Relaxed surfaces of ScNO4Ca4 (I4/mmm)

Miller indices refer to the conventional cell with roughly a = 3.3 Å, c = 23.9 Å. A slab's termination, or an adsorbate's site, needn't be the most stable one. Unless it was free, the lattice is the bulk crystal's, which may come from another functional.

A (001) slab (4 Ca, 1 N, 4 O and 1 Sc atoms), relaxed in r2SCAN with the first 2 atoms held:
10
Lattice="3.3307 0 0 0 3.3307 0 0 0 24.5299" pbc="T T F"
Ca 0 0 12.353
O 1.665 1.665 12.42
Ca 0 0 7.541
O 1.665 1.665 7.572
O 0 0 9.91
Ca 1.665 1.665 9.935
N 0 0 14.694
Sc 1.665 1.665 14.688
O 1.665 1.665 16.871
Ca 0 0 16.988

A (001) slab (4 Ca, 1 N, 4 O and 1 Sc atoms), relaxed in r2SCAN:
10
Lattice="3.3307 0 0 0 3.3307 0 0 0 24.5621" pbc="T T F"
O 0 0 7.561
Ca 1.665 1.665 7.556
Ca 0 0 9.945
O 1.665 1.665 10.004
N 0 0 12.281
Sc 1.665 1.665 12.281
Ca 0 0 14.617
O 1.665 1.665 14.558
O 0 0 17.002
Ca 1.665 1.665 17.006

A (110) slab (20 Ca, 5 N, 20 O and 5 Sc atoms), relaxed in r2SCAN:
50
Lattice="4.7104 0 0 -2.3552 11.9273 0 0 0 24.4407" pbc="T T F"
O 0 2.192 7.531
Ca 2.355 2.288 7.477
Ca 0 4.754 7.453
O 2.355 4.776 7.479
O 0 7.151 7.479
Ca 2.355 7.173 7.453
Ca 0 9.639 7.477
O 2.355 9.736 7.531
Sc 0 0 7.828
N 2.355 0 7.812
O 0 4.773 9.808
Ca 2.355 4.753 9.818
Ca 0 7.174 9.818
O 2.355 7.155 9.808
N 0 0 9.926
Sc 2.355 0 9.916
O 2.355 2.327 9.861
Ca 0 2.383 9.876
Ca 2.355 9.544 9.876
O 0 9.6 9.861
Sc 0 0 12.22
N 2.355 0 12.22
O 0 2.285 12.22
Ca 2.355 2.356 12.22
Ca 0 4.771 12.22
O 2.355 4.79 12.22
O 0 7.137 12.22
Ca 2.355 7.156 12.22
Ca 0 9.571 12.22
O 2.355 9.643 12.22
N 0 0 14.515
Sc 2.355 0 14.525
O 2.355 2.327 14.58
Ca 0 2.383 14.565
O 0 4.773 14.633
Ca 2.355 4.753 14.623
Ca 0 7.174 14.623
O 2.355 7.155 14.633
Ca 2.355 9.544 14.565
O 0 9.6 14.58
Sc 0 0 16.613
N 2.355 0 16.629
O 0 2.192 16.91
O 2.355 9.736 16.91
Ca 2.355 2.288 16.963
Ca 0 4.754 16.988
O 2.355 4.776 16.962
O 0 7.151 16.962
Ca 2.355 7.173 16.988
Ca 0 9.639 16.963

A (112) slab (20 Ca, 5 N, 20 O and 5 Sc atoms), relaxed in r2SCAN with the first 18 atoms held:
50
Lattice="4.7104 0 0 0 12.1576 0 0 0 26.1045" pbc="T T F"
Sc 0 11.245 11.211
N 2.355 11.245 11.211
O 0 1.311 11.65
Ca 2.355 1.377 11.663
Ca 0 3.748 12.131
O 2.355 3.768 12.135
O 0 6.108 12.597
Ca 2.355 6.128 12.601
Ca 0 8.5 13.069
O 2.355 8.565 13.082
N 0 10.789 13.521
Sc 2.355 10.789 13.521
Ca 0 0.92 13.973
O 2.355 0.855 13.96
O 0 3.312 14.446
Ca 2.355 3.292 14.442
Ca 0 5.672 14.912
O 2.355 5.652 14.908
Ca 0 4.981 7.421
O 2.355 4.991 7.475
O 0 7.144 7.977
Ca 2.355 7.187 7.966
Ca 0 9.489 8.411
O 2.355 9.578 8.478
N 0 11.647 9.163
Sc 2.355 11.643 9.173
O 2.355 1.655 9.34
Ca 0 1.755 9.319
O 0 4.19 9.629
Ca 2.355 4.156 9.619
Ca 0 6.591 10.268
O 2.355 6.588 10.254
Ca 2.355 8.919 10.762
O 0 8.976 10.751
Ca 2.355 7.979 15.329
O 0 8.053 15.358
Sc 0 10.279 15.74
N 2.355 10.334 15.729
O 0 0.539 16.421
Ca 2.355 0.549 16.397
Ca 0 2.921 16.746
O 2.355 2.943 16.735
O 0 5.218 17.207
Ca 2.355 5.225 17.241
Ca 0 7.558 17.713
O 2.355 7.637 17.662
N 0 9.839 17.792
Sc 2.355 9.844 17.784
O 2.355 11.729 18.546
Ca 0 11.879 18.617
